Relaxed point defects in VB2 (P6/mmm)

Each is one defect in a periodic cell, named by the atoms that it adds and removes. Nearby atoms may have rearranged, and its site needn't be the most stable one. Unless it was free, the lattice is the bulk crystal's, which may come from another functional.

Al in place of one B atom (AlB59V30), relaxed in r2SCAN:
90
Lattice="4.4785 -7.7569 3.0126 -8.9569 0 3.0126 -2.9856 0 -9.0378" pbc="T T T"
B -2.984 -1.74 -7.532
B -4.493 -0.906 -7.531
V -0.071 -5.133 -6.066
V -7.461 -2.591 -6.022
V -4.479 -2.594 -6.022
V -1.49 -2.584 -6.025
V -2.985 -0.083 -5.982
V -8.928 -0.014 -6.033
V -5.994 -0.017 -6.017
B -0.169 -6.996 -4.521
B -3.004 -6.899 -4.522
B -4.478 -6.032 -4.527
B -1.533 -6.024 -4.52
B -7.46 -4.31 -4.515
B -4.474 -4.306 -4.525
B -1.503 -4.301 -4.518
B -8.952 -3.449 -4.527
B -5.969 -3.44 -4.526
B -2.987 -3.443 -4.518
B -0.025 -3.411 -4.516
B -8.941 -1.74 -4.521
B -5.968 -1.723 -4.517
B -2.983 -1.725 -4.511
B -10.433 -0.902 -4.518
B -7.459 -0.862 -4.518
B -4.481 -0.862 -4.511
B -1.489 -0.855 -4.506
V -5.898 -5.126 -3.053
V -2.983 -5.171 -3.011
V -0.067 -5.126 -2.969
V -7.457 -2.551 -3.018
V -4.473 -2.575 -3.014
V -1.494 -2.575 -3.009
V -8.925 -0.011 -3.003
B -5.797 -6.993 -1.506
B -2.961 -6.897 -1.501
B 0.005 -6.895 -1.509
Al -7.461 -6.031 -1.504
B -4.432 -6.022 -1.504
B -1.486 -6.032 -1.498
B 1.498 -6.029 -1.542
B -4.462 -4.3 -1.505
B -1.494 -4.306 -1.498
B -7.46 -4.109 -1.504
B -5.939 -3.409 -1.505
B -2.978 -3.441 -1.504
B 0.003 -3.439 -1.5
B -8.96 -1.7 -1.499
B -5.958 -1.699 -1.505
B -2.987 -1.722 -1.511
B 0 -1.723 -1.508
B -7.456 -0.852 -1.497
B -4.473 -0.853 -1.514
B -1.499 -0.861 -1.515
V -1.487 -7.754 -0.002
V 1.496 -7.748 0.002
V -2.973 -5.171 0.003
V 0.006 -5.169 -0.001
V -5.894 -5.126 0.043
V -4.473 -2.578 0.001
V -1.496 -2.593 -0.002
V -7.46 -2.549 0.012
V 0.001 -0.082 -0.04
V -3.011 -0.014 -0.011
B -5.965 -6.891 1.505
B -2.978 -6.89 1.514
B -0.001 -6.891 1.5
B 2.982 -6.894 1.509
B -4.468 -6.035 1.521
B -1.489 -6.031 1.507
B 1.488 -6.035 1.494
B -7.46 -4.305 1.505
B -4.472 -4.31 1.517
B -1.492 -4.313 1.506
B 1.491 -4.309 1.497
B -2.983 -3.457 1.511
B -0.001 -3.455 1.503
B -5.966 -3.441 1.517
B -5.966 -1.724 1.507
B -2.997 -1.746 1.506
B -7.455 -0.859 1.505
B -4.475 -0.867 1.502
V -4.478 -7.75 3.016
V -1.492 -7.754 3.016
V -5.969 -5.174 3.013
V -2.987 -5.173 3.015
V -0.007 -5.17 3.011
V -7.459 -2.594 3.009
B -2.985 -6.894 4.526
B -4.479 -6.032 4.557
